Relaxed structures: R3m InGaZnO4(11-20) on R-3c AlF3(01-12)

2 cells of InGaZnO4(11-20) on 4 of AlF3(01-12), with [2-201] along [2-1-10]; the film is strained by +2.2% and −4.6% in the plane and +1.7% along its normal. The learned potential PET-MAD placed the film on the substrate, for up to three pairs of terminations. DFT then relaxed up to 6 Å on each side of the interface, with the rest of the substrate held and the rest of the film rigid, and the same atoms of each slab alone.

The interface (48 Al, 144 F, 22 Ga, 22 In, 88 O and 22 Zn atoms), relaxed in r2SCAN+rVV10:
346
Lattice="-9.5902 0 0 -4.7951 -9.9938 0 0 0 53.76" pbc="T T F"
F -10.074 -8.872 7.336
F -5.279 -8.872 7.336
F -10.074 -3.875 7.336
F -5.279 -3.875 7.336
F -12.867 -7.946 8.717
F -8.072 -7.946 8.717
F -8.485 -5.492 8.662
F -3.69 -5.492 8.662
F -8.072 -2.949 8.717
F -3.277 -2.949 8.717
F -8.485 -0.495 8.662
F -3.69 -0.495 8.662
Al -9.556 -9.008 8.918
Al -4.761 -9.008 8.918
Al -9.556 -4.011 8.918
Al -4.761 -4.011 8.918
Al -11.992 -6.531 9.267
Al -7.197 -6.531 9.267
Al -7.197 -1.534 9.267
Al -2.402 -1.534 9.267
F -10.535 -7.511 9.429
F -5.74 -7.511 9.429
F -10.959 -5.115 9.38
F -6.164 -5.115 9.38
F -10.535 -2.514 9.429
F -5.74 -2.514 9.429
F -6.164 -0.118 9.38
F -1.369 -0.118 9.38
F -13.918 -9.11 10.772
F -9.123 -9.11 10.772
F -9.123 -4.113 10.772
F -4.327 -4.113 10.772
F -12.534 -6.604 10.911
F -7.738 -6.604 10.911
F -7.738 -1.607 10.911
F -2.943 -1.607 10.911
F -11.033 -8.183 12.213
F -6.238 -8.183 12.213
F -10.551 -5.69 12.21
F -5.755 -5.69 12.21
F -11.033 -3.186 12.213
F -6.238 -3.186 12.213
F -5.755 -0.693 12.21
F -0.96 -0.693 12.21
Al -9.583 -9.201 12.532
Al -4.788 -9.201 12.532
Al -9.583 -4.204 12.532
Al -4.788 -4.204 12.532
Al -11.983 -6.706 12.611
Al -7.188 -6.706 12.611
Al -7.188 -1.709 12.611
Al -2.393 -1.709 12.611
F -8.634 -7.721 12.929
F -3.839 -7.721 12.929
F -8.149 -5.223 12.929
F -3.354 -5.223 12.929
F -8.634 -2.724 12.929
F -3.839 -2.724 12.929
F -8.149 -0.226 12.929
F -3.354 -0.226 12.929
F -10.075 -9.302 14.308
F -5.28 -9.302 14.308
F -11.503 -6.803 14.308
F -6.708 -6.803 14.308
F -10.075 -4.305 14.308
F -5.28 -4.305 14.308
F -6.708 -1.806 14.308
F -1.913 -1.806 14.308
F -12.944 -8.384 15.687
F -8.149 -8.384 15.687
F -8.634 -5.886 15.687
F -3.839 -5.886 15.687
F -8.149 -3.387 15.687
F -3.354 -3.387 15.687
F -8.634 -0.888 15.687
F -3.839 -0.888 15.687
Al -9.59 -9.401 16.037
Al -4.795 -9.401 16.037
Al -11.988 -6.902 16.037
Al -7.193 -6.902 16.037
Al -9.59 -4.404 16.037
Al -4.795 -4.404 16.037
Al -7.193 -1.905 16.037
Al -2.398 -1.905 16.037
F -10.547 -7.919 16.386
F -5.752 -7.919 16.386
F -11.031 -5.42 16.386
F -6.236 -5.42 16.386
F -10.547 -2.922 16.386
F -5.752 -2.922 16.386
F -6.236 -0.424 16.386
F -1.441 -0.424 16.386
F -13.901 -9.499 17.765
F -9.106 -9.499 17.765
F -12.472 -7.001 17.765
F -7.677 -7.001 17.765
F -9.106 -4.503 17.765
F -4.311 -4.503 17.765
F -7.677 -2.004 17.765
F -2.882 -2.004 17.765
F -11.031 -8.582 19.144
F -6.236 -8.582 19.144
F -10.547 -6.083 19.144
F -5.752 -6.083 19.144
F -11.031 -3.585 19.144
F -6.236 -3.585 19.144
F -5.752 -1.086 19.144
F -0.957 -1.086 19.144
Al -9.59 -9.598 19.494
Al -4.795 -9.598 19.494
Al -11.988 -7.1 19.494
Al -7.193 -7.1 19.494
Al -9.59 -4.601 19.494
Al -4.795 -4.601 19.494
Al -7.193 -2.103 19.494
Al -2.398 -2.103 19.494
F -13.429 -8.117 19.843
F -8.634 -8.117 19.843
F -8.149 -5.618 19.843
F -3.354 -5.618 19.843
F -8.634 -3.12 19.843
F -3.839 -3.12 19.843
F -8.149 -0.621 19.843
F -3.354 -0.621 19.843
F -10.075 -9.697 21.222
F -5.28 -9.697 21.222
F -11.503 -7.199 21.222
F -6.708 -7.199 21.222
F -10.075 -4.7 21.222
F -5.28 -4.7 21.222
F -6.708 -2.202 21.222
F -1.913 -2.202 21.222
F -3.347 -3.773 22.533
F -12.931 -8.771 22.571
F -8.146 -8.786 22.647
F -8.625 -6.29 22.645
F -3.838 -6.291 22.59
F -8.145 -3.787 22.642
F -8.631 -1.302 22.581
F -3.835 -1.261 22.621
Al -4.777 -9.797 22.894
Al -4.78 -4.796 22.893
Al -2.397 -2.292 22.923
Al -9.592 -9.788 23.038
Al -11.98 -7.295 22.965
Al -7.19 -7.306 22.989
Al -9.59 -4.807 23.009
Al -7.183 -2.306 22.962
F -10.549 -8.3 23.329
F -5.728 -8.323 23.305
F -11.053 -5.805 23.301
F -6.211 -5.818 23.311
F -10.552 -3.305 23.302
F -5.734 -3.325 23.312
F -6.248 -0.818 23.307
F -1.417 -0.819 23.316
F -13.786 -9.875 24.579
F -4.204 -4.833 24.586
F -2.955 -2.394 24.625
F -7.64 -7.47 24.735
F -12.472 -7.371 24.721
F -9.134 -4.959 24.73
F -7.619 -2.388 24.714
F -9.182 -9.882 24.796
F -5.707 -6.427 25.925
F -11.088 -4.045 25.915
F -0.973 -1.402 26.005
F -6.235 -9.042 26.083
Al -14.342 -9.949 26.197
F -11.051 -8.951 26.152
F -10.579 -6.463 26.151
Al -4.765 -4.982 26.2
F -6.232 -4.006 26.235
F -5.819 -1.47 26.18
Al -2.42 -2.519 26.284
Al -12.005 -7.473 26.494
Al -7.12 -7.499 26.493
Al -7.242 -2.493 26.484
Al -9.631 -4.996 26.596
F -13.486 -8.511 26.743
F -8.067 -6.024 26.718
F -8.692 -3.464 26.674
Al -4.895 -0.023 26.725
F -3.49 -6.012 26.839
F -3.885 -3.568 26.777
F -3.423 -1.084 26.788
F -8.261 -0.963 26.793
F -8.59 -8.538 26.999
F -1.789 -2.783 27.83
F -6.306 -7.531 28.021
F -11.58 -7.517 28.198
F -6.961 -2.442 28.203
O -9.723 -5.119 28.39
O -5.555 -0.018 28.494
Zn -7.358 -0.842 29.321
O -13.767 -9.705 29.37
In -9.953 -8.221 29.446
Ga -8.206 -5.272 29.351
O -6.452 -4.723 29.386
Zn -4.953 -5.824 29.638
O -3.172 -5.221 29.601
O -2.792 -1.083 29.55
In -2.537 -3.216 29.692
O -9.995 -2.264 29.736
Ga -1.001 -0.553 29.736
O -8.207 -7.077 29.77
Zn -13.521 -8.591 31.002
O -11.53 -7.971 30.984
O -5.31 -7.108 31.035
Zn -6.254 -3.572 31.019
O -7.474 -1.992 31.02
Ga -7.144 -7.896 31.095
O -4.343 -2.982 31.111
O -8.908 -8.877 31.243
In -11.563 -5.881 31.209
O -8.561 -4.626 31.152
Ga -9.272 -2.929 31.221
In -4.091 -0.919 31.215
O -6.221 -9.539 31.282
O -11.139 -3.845 31.458
O -13.556 -9.559 32.772
In -10.25 -8.396 32.839
O -7.383 -7.148 32.834
O -10.051 -6.262 32.794
Zn -5.168 -6.129 32.818
Ga -8.228 -5.46 32.803
O -6.424 -4.591 32.784
Zn -7.463 -1.099 32.821
O -3.276 -5.571 32.899
In -3.069 -3.418 32.888
O -9.659 -2.096 32.871
O -2.767 -1.283 32.884
O -5.576 -0.541 32.853
Ga -0.978 -0.443 32.861
O -6.181 -9.676 34.518
O -8.821 -8.725 34.517
Zn -13.455 -8.605 34.518
O -11.574 -8 34.517
Ga -7.005 -7.978 34.518
O -5.209 -7.151 34.518
In -11.393 -5.87 34.517
O -8.578 -4.679 34.518
O -11.218 -3.728 34.517
Zn -6.263 -3.608 34.518
Ga -9.402 -2.982 34.518
O -4.381 -3.003 34.517
O -7.606 -2.154 34.518
In -4.201 -0.873 34.517
O -13.6 -9.649 36.201
In -10.195 -8.368 36.2
O -7.379 -7.178 36.201
O -10.019 -6.226 36.201
Zn -5.064 -6.106 36.202
Ga -8.204 -5.48 36.201
O -3.183 -5.501 36.2
O -6.407 -4.652 36.201
In -3.002 -3.371 36.2
O -9.777 -2.181 36.201
O -2.827 -1.229 36.201
Zn -7.461 -1.109 36.202
O -5.58 -0.504 36.2
Ga -1.011 -0.483 36.201
O -6.181 -9.676 37.885
O -8.821 -8.725 37.885
Zn -13.455 -8.605 37.885
O -11.574 -8 37.884
Ga -7.005 -7.978 37.885
O -5.209 -7.151 37.885
In -11.393 -5.87 37.884
O -8.578 -4.679 37.885
O -11.218 -3.728 37.885
Zn -6.263 -3.608 37.885
Ga -9.402 -2.982 37.885
O -4.381 -3.003 37.884
O -7.606 -2.154 37.885
In -4.201 -0.873 37.884
O -13.6 -9.649 39.569
In -10.195 -8.368 39.568
O -7.379 -7.178 39.569
O -10.019 -6.226 39.568
Zn -5.064 -6.106 39.569
Ga -8.204 -5.48 39.569
O -3.183 -5.501 39.568
O -6.407 -4.652 39.569
In -3.002 -3.371 39.568
O -9.777 -2.181 39.569
O -2.827 -1.229 39.568
Zn -7.461 -1.109 39.569
O -5.58 -0.504 39.568
Ga -1.011 -0.483 39.569
O -6.181 -9.676 41.252
O -8.821 -8.725 41.252
Zn -13.455 -8.605 41.252
O -11.574 -8 41.251
Ga -7.005 -7.978 41.252
O -5.209 -7.151 41.252
In -11.393 -5.87 41.251
O -8.578 -4.679 41.252
O -11.218 -3.728 41.252
Zn -6.263 -3.608 41.252
Ga -9.402 -2.982 41.252
O -4.381 -3.003 41.251
O -7.606 -2.154 41.252
In -4.201 -0.873 41.251
In -10.262 -8.394 42.913
O -7.285 -7.133 42.926
O -10.017 -6.267 42.944
Zn -5.092 -6.103 42.918
Ga -8.204 -5.493 42.902
O -3.206 -5.535 42.939
In -3.07 -3.397 42.913
O -9.683 -2.136 42.926
O -2.824 -1.27 42.944
Zn -7.49 -1.106 42.918
O -5.603 -0.538 42.939
Ga -1.012 -0.496 42.902
O -13.576 -9.589 42.961
O -6.383 -4.593 42.961
O -8.762 -8.783 44.39
O -11.16 -3.786 44.39
O -6.143 -9.662 44.538
O -8.54 -4.665 44.538
Ga -6.964 -7.986 44.617
Ga -9.361 -2.989 44.617
Zn -13.492 -8.564 44.682
O -11.566 -7.955 44.708
O -5.206 -7.068 44.708
In -11.399 -5.853 44.695
Zn -6.3 -3.567 44.682
O -4.374 -2.958 44.708
O -7.603 -2.071 44.708
In -4.206 -0.856 44.695
Zn -4.95 -5.661 46.037
Zn -7.348 -0.664 46.037
Ga -8.131 -5.632 46.131
Ga -0.938 -0.635 46.131
In -9.804 -8.18 46.159
In -2.611 -3.183 46.159
O -7.625 -7.421 46.263
O -3.16 -5.165 46.302
O -10.023 -2.424 46.263
O -5.557 -0.168 46.302
O -13.748 -9.699 46.35
O -9.934 -6.118 46.395
O -6.555 -4.702 46.35
O -2.742 -1.121 46.395

The strained slab of R3m InGaZnO4(11-20) alone (22 Ga, 22 In, 88 O and 22 Zn atoms), relaxed in r2SCAN+rVV10:
154
Lattice="-9.5902 0 0 -4.7951 -9.9938 0 0 0 30.24" pbc="T T F"
O -9.918 -6.111 6.62
O -2.725 -1.114 6.62
O -13.731 -9.695 6.657
O -3.14 -5.161 6.703
O -6.538 -4.698 6.657
O -5.538 -0.164 6.703
O -7.606 -7.406 6.752
O -10.004 -2.41 6.753
In -9.784 -8.177 6.854
Ga -8.117 -5.624 6.877
In -2.592 -3.181 6.854
Ga -0.924 -0.627 6.877
Zn -4.929 -5.654 6.974
Zn -7.327 -0.657 6.974
Zn -13.466 -8.557 8.325
O -11.542 -7.955 8.292
O -5.184 -7.066 8.298
In -11.38 -5.849 8.316
Zn -6.273 -3.56 8.325
O -4.35 -2.958 8.292
O -7.582 -2.069 8.299
In -4.188 -0.852 8.316
Ga -6.946 -7.98 8.392
Ga -9.344 -2.983 8.392
O -6.124 -9.652 8.469
O -8.522 -4.655 8.469
O -8.747 -8.774 8.617
O -11.144 -3.777 8.616
O -13.558 -9.587 10.045
O -6.365 -4.59 10.045
In -10.247 -8.389 10.094
O -7.268 -7.126 10.08
O -9.998 -6.259 10.06
Zn -5.067 -6.096 10.087
Ga -8.186 -5.487 10.103
O -3.183 -5.531 10.065
In -3.054 -3.392 10.094
O -9.665 -2.129 10.08
O -2.806 -1.262 10.06
Zn -7.465 -1.099 10.087
O -5.58 -0.534 10.065
Ga -0.993 -0.49 10.103
O -6.162 -9.669 11.754
O -8.802 -8.718 11.753
Zn -13.437 -8.598 11.754
O -11.556 -7.993 11.753
Ga -6.986 -7.972 11.754
O -5.19 -7.144 11.754
In -11.375 -5.863 11.753
O -8.559 -4.673 11.754
O -11.2 -3.721 11.753
Zn -6.244 -3.601 11.754
Ga -9.384 -2.975 11.754
O -4.363 -2.996 11.753
O -7.588 -2.147 11.754
In -4.182 -0.866 11.753
O -13.582 -9.643 13.437
In -10.176 -8.362 13.436
O -7.361 -7.171 13.437
O -10.001 -6.219 13.437
Zn -5.045 -6.1 13.438
Ga -8.185 -5.473 13.437
O -3.164 -5.495 13.436
O -6.389 -4.646 13.437
In -2.983 -3.365 13.436
O -9.758 -2.174 13.437
O -2.808 -1.222 13.437
Zn -7.443 -1.103 13.438
O -5.562 -0.497 13.436
Ga -0.993 -0.476 13.437
O -6.162 -9.669 15.121
O -8.802 -8.718 15.121
Zn -13.437 -8.598 15.121
O -11.556 -7.993 15.12
Ga -6.986 -7.972 15.121
O -5.19 -7.144 15.121
In -11.375 -5.863 15.12
O -8.559 -4.673 15.121
O -11.2 -3.721 15.121
Zn -6.244 -3.601 15.121
Ga -9.384 -2.975 15.121
O -4.363 -2.996 15.12
O -7.588 -2.147 15.121
In -4.182 -0.866 15.12
O -13.582 -9.643 16.805
In -10.176 -8.362 16.804
O -7.361 -7.171 16.805
O -10.001 -6.219 16.804
Zn -5.045 -6.1 16.805
Ga -8.185 -5.473 16.805
O -3.164 -5.495 16.804
O -6.389 -4.646 16.805
In -2.983 -3.365 16.804
O -9.758 -2.174 16.805
O -2.808 -1.222 16.804
Zn -7.443 -1.103 16.805
O -5.562 -0.497 16.804
Ga -0.993 -0.476 16.805
O -6.162 -9.669 18.488
O -8.802 -8.718 18.488
Zn -13.437 -8.598 18.489
O -11.556 -7.993 18.487
Ga -6.986 -7.972 18.488
O -5.19 -7.144 18.488
In -11.375 -5.863 18.487
O -8.559 -4.673 18.488
O -11.2 -3.721 18.488
Zn -6.244 -3.601 18.489
Ga -9.384 -2.975 18.488
O -4.363 -2.996 18.487
O -7.588 -2.147 18.488
In -4.182 -0.866 18.487
In -10.244 -8.388 20.149
Ga -8.186 -5.487 20.138
In -3.051 -3.391 20.149
Ga -0.993 -0.49 20.138
O -13.557 -9.583 20.197
O -7.267 -7.126 20.162
O -9.998 -6.261 20.18
Zn -5.073 -6.096 20.154
O -3.187 -5.528 20.175
O -6.364 -4.586 20.197
O -9.664 -2.129 20.162
O -2.805 -1.264 20.18
Zn -7.471 -1.099 20.154
O -5.585 -0.531 20.175
O -8.743 -8.777 21.626
O -11.141 -3.78 21.626
O -6.124 -9.655 21.773
O -8.522 -4.658 21.773
Zn -13.474 -8.557 21.918
Ga -6.945 -7.98 21.853
O -11.548 -7.949 21.944
O -5.187 -7.061 21.944
In -11.38 -5.846 21.931
Zn -6.281 -3.56 21.918
Ga -9.343 -2.983 21.853
O -4.355 -2.952 21.944
O -7.585 -2.064 21.944
In -4.187 -0.849 21.931
Zn -4.931 -5.654 23.273
Zn -7.329 -0.657 23.273
In -9.786 -8.173 23.395
Ga -8.112 -5.626 23.367
In -2.593 -3.177 23.395
Ga -0.92 -0.629 23.367
O -7.607 -7.415 23.499
O -3.141 -5.158 23.538
O -10.004 -2.417 23.499
O -5.539 -0.162 23.538
O -13.729 -9.693 23.586
O -9.916 -6.111 23.631
O -6.536 -4.696 23.586
O -2.723 -1.114 23.631
